Relaxed structures from a DFT study of one In atom on free-standing monolayer 1H-MoS2 with Re in place of one Mo

They can include metastable forms and reference structures, such as a clean host or a free molecule. Learned potentials proposed many of the starting structures, and made any amorphous part.

A slab (InMo26ReS54), relaxed in r2SCAN+rVV10:
82
Lattice="14.2758 8.2421 0 -14.2758 8.2421 0 0 0 17" pbc="T T F"
S 3.183 1.837 5.837
S -7.933 4.584 5.835
S -4.76 4.591 5.835
S -1.588 4.589 5.826
S 1.585 4.589 5.826
S 4.757 4.59 5.835
S 7.931 4.584 5.835
S -12.666 7.318 5.837
S -9.511 7.332 5.837
S -6.343 7.332 5.832
S -3.172 7.333 5.832
S -0.001 7.329 5.836
S 3.17 7.333 5.832
S 6.341 7.332 5.832
S 9.509 7.332 5.836
S 12.664 7.32 5.838
S -7.929 10.08 5.836
S -4.759 10.078 5.832
S -1.587 10.076 5.835
S 1.585 10.076 5.835
S 4.757 10.078 5.832
S 7.926 10.08 5.836
S 11.089 10.08 5.836
S -3.173 12.822 5.838
S -0.001 12.816 5.84
S 3.172 12.821 5.838
S -0.002 1.757 5.905
Mo -4.768 2.762 7.393
Mo -1.633 2.786 7.391
Mo 1.629 2.786 7.391
Mo 4.765 2.762 7.393
Mo -9.515 5.501 7.392
Mo -6.345 5.502 7.389
Mo -3.17 5.506 7.391
Mo -0.001 5.496 7.391
Mo 3.168 5.506 7.39
Mo 6.343 5.502 7.389
Mo 9.513 5.501 7.392
Mo -7.926 8.243 7.391
Mo -4.757 8.248 7.388
Mo -1.588 8.246 7.389
Mo 1.586 8.246 7.389
Mo 4.755 8.248 7.388
Mo 7.924 8.243 7.391
Mo -11.077 8.259 7.396
Mo 11.073 8.26 7.396
Mo -6.342 10.994 7.389
Mo -3.176 10.989 7.391
Mo -0.001 10.986 7.395
Mo 3.174 10.988 7.391
Mo 6.34 10.994 7.389
Mo -1.59 13.726 7.397
Mo 1.587 13.725 7.397
Re 0.001 16.336 7.385
S -0.002 1.765 8.877
S -7.93 4.582 8.944
S -4.762 4.595 8.945
S 4.76 4.594 8.945
S 7.928 4.582 8.944
S -9.503 7.33 8.948
S -6.34 7.332 8.945
S -3.173 7.334 8.946
S -0.001 7.331 8.943
S 3.171 7.334 8.946
S 6.338 7.332 8.945
S 9.501 7.33 8.949
S -7.925 10.08 8.945
S -4.761 10.076 8.946
S -1.59 10.072 8.947
S 1.588 10.072 8.947
S 4.758 10.076 8.946
S 7.923 10.08 8.945
S -3.18 12.816 8.948
S 3.178 12.815 8.948
S -3.193 1.848 8.952
S 3.19 1.847 8.952
S -1.589 4.594 8.956
S 1.586 4.594 8.955
S -12.657 7.312 8.961
S 12.656 7.313 8.96
S -0.001 12.804 8.955
In -0.003 0.117 11.174

A slab (InMo26ReS54), relaxed in r2SCAN+rVV10:
82
Lattice="14.2758 8.2421 0 -14.2758 8.2421 0 0 0 17" pbc="T T F"
S -1.668 15.516 5.835
S 3.219 1.861 5.889
S -1.567 4.545 5.916
S -7.936 4.59 5.898
S -4.75 4.568 5.903
S 1.601 4.609 5.878
S 4.762 4.606 5.897
S 7.919 4.573 5.892
S -9.504 7.333 5.878
S -6.334 7.316 5.892
S -3.162 7.304 5.901
S 0.006 7.323 5.902
S 6.336 7.343 5.894
S 9.493 7.314 5.897
S 3.172 7.351 5.892
S -7.913 10.068 5.894
S -4.757 10.056 5.893
S -1.587 10.067 5.895
S 1.579 10.092 5.894
S 4.749 10.101 5.892
S 7.932 10.083 5.898
S 11.115 10.054 5.92
S -3.194 12.801 5.898
S -0.017 12.835 5.896
S 3.146 12.859 5.892
S 0.056 1.761 5.979
S -12.743 7.414 5.962
Mo 4.789 2.767 7.45
Mo -9.529 5.516 7.448
Mo 6.343 5.51 7.449
Mo -7.919 8.227 7.449
Mo 4.752 8.268 7.449
Mo -6.338 10.982 7.448
Mo 3.16 11.018 7.447
Mo 1.561 13.764 7.449
Mo -1.566 2.724 7.47
Mo 1.698 2.823 7.456
Mo -6.343 5.495 7.455
Mo -3.169 5.476 7.462
Mo 0.024 5.489 7.46
Mo 3.168 5.526 7.455
Re 14.049 8.122 7.458
Mo -4.752 8.226 7.452
Mo -1.582 8.236 7.454
Mo 7.92 8.248 7.452
Mo 11.093 8.182 7.459
Mo -11.021 8.303 7.453
Mo 1.589 8.259 7.451
Mo -3.179 10.973 7.451
Mo -0.011 11 7.45
Mo 6.339 11.002 7.45
Mo 9.514 10.986 7.46
Mo -4.78 13.723 7.452
Mo -1.626 13.738 7.458
S 0.086 1.748 8.948
S -12.737 7.4 8.945
S -7.942 4.59 9.003
S -4.764 4.575 9.015
S -1.566 4.571 9.019
S 1.61 4.612 9.039
S 4.768 4.605 9.005
S 7.917 4.571 9.006
S -9.501 7.33 9.022
S -6.338 7.321 9.011
S -3.165 7.317 9.01
S 0.01 7.334 9.006
S 6.333 7.342 9.006
S 9.484 7.307 9.01
S 3.175 7.356 9.01
S 11.088 10.041 9.013
S -11.044 10.104 9.016
S -7.911 10.068 9.003
S -4.759 10.059 9.007
S -1.587 10.07 9.008
S 1.582 10.095 9.003
S 4.746 10.101 9.003
S 7.918 10.079 9.009
S -3.198 12.795 9.008
S -0.011 12.829 9.008
S 3.148 12.857 9.002
S -1.669 15.511 9.088
In -1.456 2.573 11.165

A slab (InMo26ReS54), relaxed in r2SCAN+rVV10:
82
Lattice="14.2758 8.2421 0 -14.2758 8.2421 0 0 0 17" pbc="T T F"
S -0.001 1.91 5.794
S -3.178 12.778 5.845
S 3.176 12.778 5.845
S -4.766 4.559 5.859
S -1.594 4.581 5.865
S 1.592 4.581 5.865
S 4.764 4.559 5.859
S -9.558 7.31 5.861
S -6.37 7.303 5.858
S -3.191 7.307 5.858
S -0.001 7.311 5.859
S 3.189 7.307 5.858
S 6.368 7.303 5.858
S 9.555 7.309 5.861
S -4.777 10.045 5.856
S -1.604 10.034 5.862
S 1.602 10.034 5.862
S 4.775 10.045 5.856
S -11.122 10.058 5.864
S -7.949 10.052 5.862
S 7.946 10.052 5.862
S 11.12 10.058 5.864
S -0.001 12.739 5.855
S -6.336 12.8 5.863
S 6.333 12.8 5.863
S -1.493 15.54 5.937
S 1.491 15.54 5.937
Re -0.001 0.239 7.414
Mo -1.566 2.752 7.422
Mo 1.563 2.752 7.422
Mo -6.356 5.474 7.415
Mo -3.187 5.484 7.417
Mo -0.001 5.491 7.418
Mo 3.185 5.484 7.417
Mo 6.354 5.474 7.415
Mo -11.127 8.233 7.42
Mo -7.956 8.219 7.416
Mo -4.781 8.219 7.414
Mo -1.599 8.212 7.415
Mo 1.597 8.212 7.415
Mo 4.779 8.219 7.414
Mo 7.954 8.219 7.416
Mo 11.125 8.233 7.42
Mo -0.001 10.926 7.418
Mo -9.53 10.974 7.42
Mo -6.353 10.964 7.415
Mo -3.198 10.959 7.417
Mo 3.195 10.959 7.417
Mo 6.351 10.964 7.415
Mo 9.528 10.974 7.42
Mo -1.579 13.593 7.421
Mo 1.577 13.593 7.421
Mo -4.739 13.714 7.417
Mo 4.736 13.714 7.417
S -1.505 15.54 8.905
S 1.502 15.54 8.905
S -4.769 4.563 8.974
S -1.597 4.588 8.972
S 1.595 4.588 8.972
S 4.766 4.563 8.974
S -9.549 7.308 8.972
S -6.368 7.303 8.97
S -3.192 7.309 8.972
S -0.001 7.314 8.972
S 3.19 7.309 8.972
S 6.366 7.303 8.97
S 9.547 7.308 8.972
S -4.778 10.043 8.974
S -1.606 10.03 8.97
S 1.604 10.03 8.97
S 4.776 10.043 8.974
S -11.111 10.061 8.981
S -7.943 10.052 8.97
S 7.941 10.052 8.97
S 11.109 10.061 8.98
S -0.001 12.725 8.988
S -6.338 12.8 8.967
S -3.185 12.775 8.992
S 3.183 12.775 8.992
S 6.335 12.8 8.967
S -0.001 1.911 9.054
In -0.001 16.314 11.206

A slab (InMo26ReS54), relaxed in r2SCAN+rVV10:
82
Lattice="14.2758 8.2421 0 -14.2758 8.2421 0 0 0 17" pbc="T T F"
S -0.001 1.931 5.835
S -3.155 1.834 5.919
S 3.147 1.842 5.896
S -4.771 4.576 5.897
S -1.592 4.608 5.896
S 1.588 4.61 5.898
S 4.759 4.586 5.894
S -9.568 7.332 5.892
S -6.378 7.323 5.892
S -3.196 7.328 5.893
S -0.006 7.341 5.892
S 3.184 7.336 5.892
S 6.364 7.331 5.9
S 9.551 7.329 5.916
S -7.955 10.073 5.893
S -4.785 10.063 5.892
S -1.613 10.059 5.896
S 1.595 10.063 5.894
S 4.768 10.072 5.891
S 7.939 10.074 5.903
S -6.344 12.819 5.902
S -3.196 12.795 5.877
S -0.007 12.768 5.888
S 3.168 12.809 5.878
S 6.328 12.821 5.897
S -1.503 15.557 5.978
S 1.478 15.573 5.961
Mo 4.739 2.754 7.45
Mo -6.363 5.496 7.45
Mo -7.967 8.24 7.447
Mo -4.789 8.237 7.448
Mo -1.605 8.238 7.449
Mo 1.591 8.242 7.448
Mo -11.144 8.253 7.449
Mo -0.007 10.955 7.449
Mo 3.187 10.989 7.449
Mo 4.729 13.738 7.448
Re -0.016 0.258 7.458
Mo -4.762 2.754 7.46
Mo -1.545 2.789 7.459
Mo 1.56 2.784 7.458
Mo -3.188 5.504 7.452
Mo -0.003 5.523 7.452
Mo 3.179 5.511 7.45
Mo 6.348 5.497 7.454
Mo 4.77 8.247 7.452
Mo 11.129 8.239 7.469
Mo 7.943 8.251 7.462
Mo -6.363 10.981 7.451
Mo -3.207 10.979 7.455
Mo 6.341 10.99 7.454
Mo -1.602 13.604 7.455
Mo 1.571 13.637 7.453
Mo -4.746 13.721 7.46
S -1.477 15.538 8.948
S 1.493 15.575 8.945
S 3.155 1.839 9.007
S -3.157 1.864 9.013
S -4.775 4.59 9.009
S -1.591 4.62 9.01
S 1.59 4.617 9.008
S 4.756 4.583 9.007
S -9.565 7.332 9.002
S -6.38 7.325 9.003
S -3.197 7.331 9.005
S -0.005 7.345 9.005
S 3.18 7.337 9.006
S 6.352 7.327 9.01
S 9.53 7.315 9.018
S -7.956 10.069 9.003
S -4.788 10.058 9.009
S -1.609 10.054 9.004
S 1.596 10.061 9.002
S 4.762 10.073 9.01
S 7.926 10.082 9.015
S -6.351 12.81 9.006
S -3.194 12.786 9.039
S -0.001 12.757 9.016
S 3.172 12.807 9.021
S 6.325 12.828 9.003
S 0.003 1.935 9.087
In 11.312 8.219 11.165

A slab (InMo26ReS54), relaxed in r2SCAN+rVV10:
82
Lattice="14.2758 8.2421 0 -14.2758 8.2421 0 0 0 17" pbc="T T F"
S -0.003 1.841 5.488
S 3.178 1.835 5.495
S -4.761 4.571 5.517
S -1.59 4.57 5.515
S 1.583 4.583 5.505
S 4.755 4.583 5.506
S 7.926 4.577 5.507
S -9.516 7.322 5.505
S -6.345 7.321 5.517
S -3.175 7.32 5.519
S -0.005 7.327 5.517
S 3.167 7.33 5.517
S 6.34 7.33 5.513
S 9.51 7.328 5.487
S 12.718 7.343 5.536
S -7.93 10.07 5.506
S -4.758 10.069 5.513
S -1.589 10.074 5.518
S 1.577 10.077 5.517
S 4.752 10.075 5.519
S 7.929 10.072 5.518
S 11.103 10.065 5.5
S -3.175 12.814 5.487
S -0.008 12.826 5.5
S 3.161 12.823 5.515
S 6.342 12.817 5.517
S 1.592 15.563 5.488
Re 0.047 0.028 7.001
Mo 1.584 2.743 7.049
Mo -11.109 8.244 7.049
Mo 11.086 8.203 7.038
Mo -1.629 13.742 7.038
Mo -1.578 2.727 7.063
Mo 4.759 2.748 7.058
Mo -6.347 5.489 7.074
Mo -3.175 5.485 7.073
Mo -0.003 5.49 7.068
Mo 3.168 5.492 7.067
Mo 6.341 5.495 7.064
Mo 9.522 5.498 7.057
Mo -7.937 8.241 7.067
Mo -4.761 8.24 7.073
Mo -1.591 8.241 7.074
Mo 1.58 8.244 7.074
Mo 4.755 8.242 7.073
Mo 7.935 8.236 7.068
Mo -6.347 10.987 7.064
Mo -3.176 10.997 7.068
Mo -0.009 10.998 7.069
Mo 3.163 10.993 7.073
Mo 6.341 10.987 7.074
Mo 9.519 10.979 7.069
Mo 4.752 13.738 7.068
Mo 1.572 13.754 7.063
S 0 1.789 8.6
S 3.171 1.831 8.61
S -4.758 4.567 8.63
S -1.585 4.561 8.622
S 1.581 4.565 8.619
S 4.757 4.576 8.62
S 7.931 4.58 8.615
S -12.727 7.349 8.6
S -9.532 7.33 8.62
S -6.351 7.325 8.627
S -3.176 7.321 8.63
S -0.005 7.321 8.629
S 3.167 7.323 8.627
S 6.346 7.323 8.625
S 9.534 7.306 8.628
S 11.116 10.03 8.615
S -7.935 10.075 8.62
S -4.761 10.077 8.625
S -1.592 10.079 8.627
S 1.576 10.081 8.63
S 4.751 10.075 8.63
S 7.932 10.067 8.627
S -3.182 12.847 8.628
S 3.157 12.832 8.622
S 6.337 12.82 8.629
S -0.032 12.854 8.615
In 12.744 7.358 9.275
S -1.44 15.651 11.513

A slab (InMo26ReS54), relaxed in r2SCAN+rVV10:
82
Lattice="14.2758 8.2421 0 -14.2758 8.2421 0 0 0 17" pbc="T T F"
S 9.385 7.271 5.197
S -3.283 12.738 5.198
S -1.71 15.495 5.223
S -3.139 1.836 5.258
S 4.693 4.538 5.341
S 7.836 4.525 5.265
S -4.778 4.555 5.296
S -1.587 4.575 5.339
S -6.389 7.297 5.314
S -3.197 7.309 5.291
S -0.019 7.302 5.319
S 3.127 7.306 5.315
S 6.277 7.301 5.278
S -8.001 10.038 5.34
S -4.816 10.028 5.277
S -1.602 10.058 5.279
S 1.557 10.068 5.299
S 4.731 10.064 5.294
S 7.909 10.068 5.278
S 0.016 12.84 5.266
S 3.16 12.827 5.344
S 6.311 12.818 5.32
S 1.559 4.519 5.404
S -9.59 7.334 5.405
S 3.107 1.795 5.469
S -0.001 1.687 5.642
S 1.448 15.641 5.638
Mo 10.986 8.156 6.673
Mo -1.715 13.664 6.694
Mo -4.787 8.218 6.85
Mo -1.614 8.237 6.85
Mo 7.878 8.217 6.817
Mo -6.384 10.958 6.85
Mo -3.222 10.957 6.817
Mo -0.033 10.999 6.837
Mo 9.514 10.953 6.832
Mo -4.833 13.692 6.784
Mo 4.744 2.739 6.943
Mo -1.59 2.767 6.895
Mo -6.359 5.462 6.867
Mo -3.207 5.491 6.86
Mo -0.023 5.506 6.917
Mo 3.144 5.506 6.908
Mo 6.299 5.478 6.851
Mo -7.939 8.212 6.907
Mo 1.552 8.247 6.869
Mo 4.725 8.232 6.852
Mo 3.151 10.964 6.864
Mo 6.327 10.969 6.85
Mo 1.587 13.723 6.902
Mo 4.752 13.714 6.918
Mo 1.599 2.778 7.052
Mo -11.079 8.241 7.05
S 9.483 7.271 8.336
S -3.244 12.812 8.344
S -4.77 4.528 8.409
S -1.653 4.623 8.444
S 7.898 4.56 8.385
S -6.332 7.289 8.431
S -3.201 7.326 8.409
S 6.319 7.317 8.398
S -0.039 7.359 8.437
S 3.148 7.357 8.434
S 11.114 9.931 8.35
S 7.924 10.038 8.383
S -4.782 10.055 8.397
S -1.624 10.081 8.385
S 1.539 10.086 8.413
S 4.746 10.052 8.411
S 3.173 12.746 8.447
S 6.353 12.773 8.436
S -0.116 12.885 8.362
S 4.753 4.605 8.455
S 1.583 4.682 8.519
S -9.436 7.274 8.517
S -7.912 10.055 8.455
S 3.233 1.867 8.576
In -1.541 15.583 8.73
S -0.039 2.203 8.773
S 1.876 15.356 8.774
Re 0.51 0.303 9.73
S 0.326 0.207 11.803

A slab (InMo26ReS54), relaxed in r2SCAN+rVV10:
82
Lattice="14.2758 8.2421 0 -14.2758 8.2421 0 0 0 17" pbc="T T F"
S -1.774 15.457 5.531
S 9.41 7.279 5.649
S -3.17 1.831 5.723
S -4.8 4.552 5.741
S -3.224 7.335 5.731
S 4.739 10.04 5.737
S 7.909 10.044 5.734
S -4.84 10.056 5.75
S -1.629 10.064 5.737
S 1.549 10.055 5.747
S -3.244 12.754 5.656
S -0.015 12.794 5.745
S 1.554 4.549 5.843
S 4.699 4.493 5.846
S -1.611 4.603 5.772
S -9.57 7.316 5.847
S -6.404 7.311 5.773
S -0.032 7.319 5.762
S 3.138 7.295 5.771
S 6.294 7.273 5.752
S -8.043 10.063 5.847
S -6.436 12.766 5.751
S 3.14 12.81 5.787
S 6.307 12.8 5.766
S 3.075 1.784 6.019
S -12.719 7.351 6.02
S -0.01 1.793 6.088
Mo 11.008 8.132 7.137
Mo -4.803 13.702 7.246
Mo -1.706 13.669 7.194
Mo -6.37 5.461 7.314
Mo -3.232 5.516 7.293
Mo 6.304 5.468 7.342
Mo -4.801 8.235 7.306
Mo -1.636 8.244 7.296
Mo 1.551 8.241 7.315
Mo 4.737 8.22 7.308
Mo 7.9 8.201 7.284
Mo 3.159 10.941 7.301
Mo 6.328 10.949 7.299
Mo 9.498 10.946 7.289
Mo -6.395 10.965 7.342
Mo -3.234 10.975 7.285
Mo -0.05 10.971 7.304
Mo -1.667 2.826 7.355
Mo -0.035 5.53 7.358
Mo 3.142 5.506 7.373
Mo -7.95 8.211 7.377
Mo 1.548 13.627 7.381
Mo 4.753 13.695 7.362
Mo 4.707 2.72 7.475
Mo 1.565 2.881 7.544
Mo -11.022 8.165 7.53
In -0.393 16.125 7.699
S 9.543 7.268 8.8
S 11.095 9.913 8.804
S 7.922 10.029 8.846
S -3.223 12.845 8.82
S -0.147 12.82 8.849
S -4.782 4.535 8.853
S 4.739 4.606 8.947
S 7.923 4.574 8.865
S -1.698 4.683 8.889
S -6.333 7.286 8.886
S -3.22 7.338 8.857
S 6.333 7.317 8.868
S -0.053 7.375 8.88
S 3.153 7.364 8.887
S -7.924 10.043 8.95
S 4.75 10.038 8.861
S -4.784 10.063 8.87
S -1.646 10.069 8.85
S 1.547 10.068 8.862
S 3.18 12.691 8.897
S 6.352 12.754 8.88
S 1.573 4.751 8.998
S -9.402 7.233 8.995
S 3.091 1.784 9.192
S -0.11 2.439 9.229
S 2.007 15.201 9.216
Re 0.996 0.61 9.836
S 14.135 8.19 11.469

A slab (InMo26ReS54), relaxed in r2SCAN+rVV10:
82
Lattice="14.2758 8.2421 0 -14.2758 8.2421 0 0 0 17" pbc="T T F"
S -12.235 7.067 5.833
S -1.972 15.333 5.946
S 0.043 2.295 6.088
S -0.045 12.7 6.216
S -3.182 1.862 6.327
S 3.257 1.886 6.296
S -9.403 7.323 6.345
S 9.414 7.276 6.299
S -3.217 12.726 6.333
S 3.287 12.707 6.28
S -7.88 4.566 6.411
S -4.757 4.567 6.439
S 4.794 4.6 6.403
S -1.614 4.671 6.388
S 1.65 4.71 6.353
S -6.312 7.308 6.448
S -3.185 7.33 6.444
S 0.006 7.347 6.412
S 6.339 7.316 6.412
S 3.208 7.357 6.412
S -4.761 10.04 6.433
S -1.609 10.023 6.387
S 1.616 10.036 6.37
S -7.883 10.058 6.413
S 4.813 10.05 6.406
S 7.949 10.078 6.407
S -6.351 12.787 6.404
In 0.057 16.445 6.394
Mo 1.573 13.632 7.663
Mo -1.573 13.713 7.744
Mo 1.69 2.829 7.827
Mo 11.077 8.213 7.773
Mo -11.088 8.269 7.763
Mo -1.585 2.803 7.878
Mo 0.018 5.515 7.949
Mo 7.938 8.237 7.938
Mo -9.49 10.986 7.933
Mo -0.001 10.97 7.885
Mo 3.204 10.975 7.921
Mo -4.744 13.726 7.911
Mo 4.763 13.732 7.905
Mo -6.331 5.48 8.002
Mo -3.172 5.501 7.991
Mo 3.208 5.533 7.96
Mo 6.368 5.489 7.97
Mo -7.914 8.228 7.975
Mo -4.753 8.236 8.014
Mo -1.581 8.238 7.981
Mo 1.606 8.248 7.962
Mo 4.784 8.248 7.982
Mo -6.327 10.979 7.984
Mo -3.165 10.976 7.956
Mo 6.37 10.985 7.975
Mo 9.552 10.95 7.958
S 1.054 15.69 8.785
Re 13.182 8.192 9.325
S 0.003 12.88 9.333
S 0.049 1.954 9.419
S -9.624 7.34 9.431
S 9.6 7.33 9.425
S -11.12 10.026 9.406
S -3.081 12.894 9.425
S 3.085 12.878 9.384
S -4.737 4.529 9.543
S -1.567 4.572 9.498
S 1.626 4.576 9.477
S 4.777 4.566 9.513
S 0.023 7.328 9.524
S 3.191 7.345 9.535
S 6.383 7.323 9.527
S 11.253 9.955 9.491
S -7.935 10.067 9.524
S -1.555 10.096 9.505
S 1.59 10.106 9.481
S 4.765 10.093 9.525
S 7.966 10.05 9.521
S -6.301 12.83 9.516
S 6.313 12.828 9.519
S -6.355 7.314 9.562
S -3.156 7.324 9.56
S -4.735 10.091 9.551
S 12.656 7.343 11.167

A slab (InMo26ReS54), relaxed in r2SCAN+rVV10:
82
Lattice="14.2758 8.2421 0 -14.2758 8.2421 0 0 0 17" pbc="T T F"
S -0.001 2.369 6.727
S -12.227 7.059 6.725
S 12.219 7.056 6.723
In 14.271 8.241 6.802
S -3.196 1.845 7.067
S 3.194 1.846 7.067
S -7.907 4.565 7.108
S -4.766 4.594 7.105
S 4.762 4.595 7.105
S 7.902 4.564 7.108
S -1.627 4.679 7.091
S 1.624 4.681 7.091
S -9.413 7.311 7.091
S -6.322 7.32 7.119
S 6.318 7.321 7.119
S 9.408 7.311 7.091
S -3.181 7.351 7.119
S -0.002 7.357 7.108
S 3.178 7.352 7.119
S -7.917 10.071 7.105
S -4.779 10.055 7.119
S -1.599 10.061 7.104
S 1.595 10.062 7.104
S 4.775 10.056 7.119
S 7.913 10.072 7.105
S -3.243 12.736 7.09
S 3.237 12.738 7.09
S -0.002 12.794 7.065
Mo -4.765 2.751 8.644
Mo -1.608 2.813 8.588
Mo 1.607 2.815 8.587
Mo 4.763 2.751 8.644
Mo -11.039 8.229 8.587
Mo 11.035 8.227 8.587
Mo -0.002 10.983 8.643
Mo -1.635 13.684 8.584
Mo 1.629 13.687 8.585
Mo -9.488 5.478 8.654
Mo -6.34 5.491 8.675
Mo -3.189 5.527 8.671
Mo -0.002 5.532 8.654
Mo 3.186 5.528 8.671
Mo 6.336 5.491 8.675
Mo 9.484 5.477 8.654
Mo -7.898 8.24 8.671
Mo -4.761 8.242 8.686
Mo 4.757 8.243 8.686
Mo 7.894 8.24 8.671
Mo -1.588 8.251 8.675
Mo 1.584 8.251 8.675
Mo -6.354 10.986 8.675
Mo -3.195 10.96 8.671
Mo 3.19 10.961 8.671
Mo 6.35 10.987 8.675
Re -0.004 0.003 9.481
S -3.163 1.825 10.145
S 3.16 1.826 10.145
S -0.002 12.833 10.144
S -7.926 4.575 10.231
S -4.757 4.568 10.223
S -1.601 4.6 10.197
S 1.598 4.601 10.197
S 4.754 4.568 10.223
S 7.921 4.575 10.231
S -9.496 7.329 10.196
S -6.339 7.317 10.242
S -3.171 7.339 10.242
S -0.002 7.336 10.231
S 3.167 7.339 10.242
S 6.334 7.318 10.242
S 9.491 7.328 10.196
S -7.944 10.077 10.224
S -4.773 10.071 10.241
S -1.58 10.083 10.223
S 1.576 10.083 10.223
S 4.769 10.072 10.242
S 7.941 10.077 10.223
S -3.185 12.799 10.195
S 3.18 12.8 10.195
S 0 2.075 10.277
S -12.485 7.207 10.274
S -1.795 15.446 10.274

A slab (InMo26ReS54), relaxed in r2SCAN+rVV10:
82
Lattice="14.2758 8.2421 0 -14.2758 8.2421 0 0 0 17" pbc="T T F"
S 0.119 1.69 5.859
S -1.581 4.466 7.437
S 1.599 4.538 7.435
S -4.77 4.559 7.421
S 4.763 4.583 7.438
S -6.332 7.325 7.391
S -3.153 7.307 7.397
S -0.006 7.289 7.432
S 3.146 7.32 7.424
S 6.324 7.317 7.43
S -7.915 10.092 7.42
S -4.729 10.096 7.424
S 4.726 10.073 7.437
S 6.312 12.819 7.434
S 7.959 4.597 7.462
S -9.523 7.328 7.473
S 9.521 7.335 7.546
S 11.031 10.009 7.513
S -11.067 10.067 7.462
S -1.569 10.096 7.476
S 1.548 10.088 7.482
S 7.897 10.06 7.453
S 3.106 12.833 7.544
S -3.104 12.902 7.577
S -0.031 12.892 7.664
S 1.607 15.548 7.693
Re 0.328 1.008 7.82
S 12.82 7.603 7.964
Mo -1.712 2.694 9.042
Mo 0.005 5.438 8.979
Mo -9.504 5.487 9.032
Mo -6.348 5.501 8.963
Mo -3.171 5.48 8.964
Mo 3.169 5.502 8.999
Mo 6.333 5.493 8.998
Mo -7.886 8.247 8.968
Mo -4.741 8.232 8.951
Mo -1.593 8.217 8.981
Mo 1.57 8.22 8.996
Mo 4.73 8.23 8.983
Mo 7.857 8.23 9.025
Mo -9.48 11.002 9.006
Mo -6.332 10.983 8.986
Mo -3.179 10.975 9.031
Mo 3.17 10.954 9.034
Mo 6.316 10.985 8.994
Mo 9.463 11.002 9.023
Mo 1.697 2.809 9.056
Mo 9.492 5.489 9.081
Mo -11.006 8.264 9.107
Mo -0.013 10.966 9.092
Mo 10.924 8.297 9.229
Mo 1.618 13.646 9.245
Mo -1.621 13.703 9.28
S 0.008 1.833 10.407
In -0.031 15.876 10.351
S -7.901 4.576 10.548
S -4.776 4.619 10.533
S -1.61 4.557 10.543
S -6.308 7.325 10.515
S -3.177 7.301 10.52
S -0.02 7.279 10.528
S -4.77 10.029 10.542
S -7.893 10.068 10.544
S 3.247 1.877 10.623
S 1.589 4.63 10.606
S 4.758 4.591 10.554
S -9.369 7.328 10.575
S 3.157 7.324 10.55
S 6.275 7.312 10.561
S -1.617 10.003 10.586
S 1.592 10.008 10.594
S 4.761 10.036 10.56
S 7.869 10.083 10.57
S -6.39 12.787 10.575
S -3.278 1.922 10.662
S 9.306 7.3 10.669
S -3.27 12.712 10.675
S 3.282 12.705 10.655
S -0.009 12.7 10.759
S -12.137 7.129 11.024
S 12.11 7.161 11.141

A slab (InMo26ReS54), relaxed in r2SCAN+rVV10:
82
Lattice="14.2758 8.2421 0 -14.2758 8.2421 0 0 0 17" pbc="T T F"
In 11.33 8.228 5.836
S 0.021 1.946 7.912
S -3.14 1.875 7.987
S 3.172 1.851 7.992
S -7.934 4.597 7.997
S -4.758 4.601 7.991
S -1.574 4.63 7.99
S 1.607 4.627 7.992
S 4.773 4.594 7.992
S -9.548 7.343 7.998
S -6.363 7.336 7.997
S -3.18 7.342 7.995
S 3.197 7.348 7.993
S 6.368 7.338 7.99
S 9.546 7.326 7.981
S 0.012 7.356 7.995
S -7.939 10.08 7.997
S -4.771 10.07 7.99
S -1.592 10.066 7.996
S 1.613 10.072 7.998
S 4.779 10.084 7.989
S 7.943 10.093 7.984
S -6.335 12.821 7.993
S -3.177 12.797 7.961
S 0.016 12.768 7.984
S 3.189 12.818 7.979
S -1.459 15.55 8.053
S 1.511 15.586 8.056
Re 0.003 0.269 9.542
Mo -4.746 2.765 9.539
Mo -1.528 2.8 9.541
Mo 1.577 2.794 9.542
Mo -3.171 5.515 9.548
Mo 0.013 5.533 9.548
Mo 3.196 5.522 9.549
Mo 6.364 5.508 9.546
Mo 11.145 8.25 9.53
Mo 4.787 8.258 9.548
Mo 7.96 8.262 9.537
Mo -6.346 10.992 9.549
Mo -3.19 10.991 9.545
Mo 6.358 11.001 9.545
Mo -1.585 13.615 9.544
Mo 1.588 13.647 9.547
Mo -4.73 13.732 9.54
Mo 4.756 2.765 9.55
Mo -9.529 5.507 9.552
Mo -6.346 5.507 9.55
Mo -4.772 8.248 9.551
Mo -1.588 8.249 9.551
Mo -11.128 8.264 9.551
Mo -7.95 8.252 9.553
Mo 1.608 8.253 9.552
Mo 0.01 10.967 9.55
Mo 3.204 11 9.551
S -1.486 15.568 11.021
S 1.496 15.584 11.038
S -3.138 1.844 11.08
S 3.164 1.854 11.104
S -7.931 4.59 11.103
S -4.754 4.587 11.102
S -1.575 4.619 11.103
S 1.605 4.621 11.102
S 4.776 4.597 11.105
S 7.949 4.589 11.098
S -9.551 7.343 11.108
S -6.361 7.334 11.108
S -3.179 7.339 11.107
S 3.2 7.347 11.107
S 6.381 7.342 11.099
S 9.568 7.34 11.084
S 0.011 7.352 11.108
S -7.938 10.084 11.106
S -4.768 10.075 11.108
S -1.596 10.071 11.103
S 1.612 10.074 11.106
S 4.785 10.083 11.108
S 7.956 10.085 11.097
S -3.179 12.806 11.122
S 0.01 12.779 11.112
S 3.185 12.82 11.122
S 0.016 1.942 11.165
